Relaxed crystal structures

ZnSnF4 (P-1), relaxed in r2SCAN:
{"group": "P-1", "cell": {"a": 5.021, "b": 5.443, "c": 6.663, "alpha": 72.82, "beta": 70.84, "gamma": 89.55}, "sites": [["Zn", "1a", 0, 0, 0], ["Zn", "1e", 0.5, 0.5, 0], ["Sn", "2i", 0.2309, 0.7327, 0.5657], ["F", "2i", 0.0202, 0.973, 0.3089], ["F", "2i", 0.1816, 0.4533, 0.3059], ["F", "2i", 0.2358, 0.3486, 0.88], ["F", "2i", 0.3483, 0.829, 0.8788]]}

CuZnF3 (R-3c), relaxed in r2SCAN:
{"group": "R-3c", "cell": {"a": 5.378, "c": 13.712}, "sites": [["Cu", "6a", 0, 0, 0.25], ["Zn", "6b", 0, 0, 0], ["F", "18e", 0.3791, 0, 0.25]]}

ZnInF3 (Pm-3m), relaxed in r2SCAN:
{"group": "Pm-3m", "cell": {"a": 4.116}, "sites": [["In", "1a", 0, 0, 0], ["Zn", "1b", 0.5, 0.5, 0.5], ["F", "3c", 0, 0.5, 0.5]]}

Zn2NF (Pna21), relaxed in r2SCAN:
{"group": "Pna2_1", "cell": {"a": 5.94, "b": 6.57, "c": 5.431}, "sites": [["N", "4a", 0.1056, 0.1267, 0], ["F", "4a", 0.4194, 0.1262, 0.5017], ["Zn", "4a", 0.0421, 0.0904, 0.3375], ["Zn", "4a", 0.4119, 0.1534, 0.9119]]}

Tl2ZnF4 (I4/mmm), relaxed in r2SCAN:
{"group": "I4/mmm", "cell": {"a": 4.1, "c": 13.959}, "sites": [["Zn", "2a", 0, 0, 0], ["Tl", "4e", 0, 0, 0.3518], ["F", "4c", 0, 0.5, 0], ["F", "4e", 0, 0, 0.1428]]}

SnClF (P4/nmm), relaxed in r2SCAN:
{"group": "P4/nmm", "origin": 1, "cell": {"a": 4.001, "c": 7.393}, "sites": [["F", "2a", 0, 0, 0], ["Sn", "2c", 0, 0.5, 0.199], ["Cl", "2c", 0, 0.5, 0.6574]]}
